Relaxed point defects in Hf11N12 (P-1)

Each is one defect in a periodic cell, named by the atoms that it adds and removes. Nearby atoms may have rearranged, and its site needn't be the most stable one. Unless it was free, the lattice is the bulk crystal's, which may come from another functional.

Sb in place of one N atom (Hf44N47Sb), relaxed in r2SCAN:
92
Lattice="-1.597 7.9455 -6.7737 7.9668 1.5816 -6.7744 -0.0093 -3.2031 -13.5479" pbc="T T T"
N 6.361 6.318 -24.841
N 4.781 4.735 -22.601
Hf 6.381 3.162 -22.519
Hf 6.381 6.286 -22.537
N 6.436 0.02 -20.307
Hf 4.777 1.435 -20.311
N 3.282 3.115 -20.325
N 6.291 3.104 -20.323
Hf 4.783 4.742 -20.308
N 3.264 6.387 -20.317
N 6.269 6.39 -20.323
Hf 0.009 3.193 -18.178
Hf 3.203 -0.071 -18.139
Hf 6.346 -0.056 -18.116
N 4.762 1.549 -18.087
N 1.582 1.568 -18.065
Hf 3.151 3.191 -18.112
Hf 6.389 3.181 -18.093
N 4.765 4.758 -18.075
Hf 3.155 6.317 -18.134
Hf 6.4 6.287 -18.114
N 4.775 -1.626 -17.984
N 1.582 4.745 -17.993
N 6.363 -0.097 -15.851
Hf 4.657 1.462 -15.855
N -0.021 3.145 -15.925
N 3.117 3.144 -15.854
N 6.365 6.409 -15.857
Hf 1.586 -1.651 -15.766
N 3.124 -0.079 -15.824
N -0.025 -0.031 -15.815
Hf 1.531 1.594 -15.757
Hf 4.67 4.836 -15.842
N 0.034 6.299 -15.825
N 3.138 6.379 -15.827
Hf 4.758 7.985 -15.765
Hf 4.751 -1.672 -15.729
Hf 1.549 4.699 -15.732
Sb 6.354 3.142 -14.628
N 1.485 -1.575 -13.56
Hf 3.157 -0.187 -13.557
Hf 6.373 0.127 -13.61
N 1.649 1.514 -13.559
Hf 3.146 3.156 -13.58
Hf -0.004 6.188 -13.563
Hf 6.367 6.204 -13.598
Hf 3.176 6.502 -13.56
N 4.864 7.883 -13.562
Hf -0.012 0.113 -13.524
N 4.578 1.412 -13.526
N 1.666 4.799 -13.536
N 4.59 4.895 -13.487
Hf 1.602 -1.656 -11.35
Hf 4.786 1.611 -11.396
Hf 4.796 4.736 -11.351
Hf 1.613 7.983 -11.395
Hf 4.756 7.971 -11.364
N 0.002 -0.034 -11.31
N 3.176 -0.018 -11.306
N 6.366 -0.009 -11.322
Hf 1.552 1.611 -11.346
N 3.192 3.174 -11.3
Hf 1.587 4.745 -11.347
N 0.005 6.346 -11.295
N 3.187 6.368 -11.294
N 6.373 6.353 -11.303
N 0.004 3.18 -11.224
N 6.372 3.173 -11.221
N 4.778 1.576 -9.156
Hf 0.099 -0.093 -9.077
N 1.652 1.59 -9.078
N 1.638 4.81 -9.054
N 1.588 7.939 -9.144
Hf 3.207 0.02 -8.996
Hf 3.233 3.152 -8.988
Hf 0.118 3.262 -8.995
N 4.79 4.775 -9.048
Hf 0.016 6.386 -8.991
Hf 3.174 6.392 -8.987
Hf 6.352 3.148 -8.948
N 3.111 -0.049 -6.806
Hf 1.619 1.585 -6.801
Hf 7.954 1.578 -6.797
N 3.12 3.224 -6.787
Hf 1.615 4.934 -6.788
N -0.09 6.307 -6.801
N 0.189 -0.15 -6.715
N 0.182 3.319 -6.712
Hf -0.021 0.015 -4.574
Hf -0.009 3.163 -4.582
N 1.583 1.582 -4.525
N -0.008 -0.003 -2.294
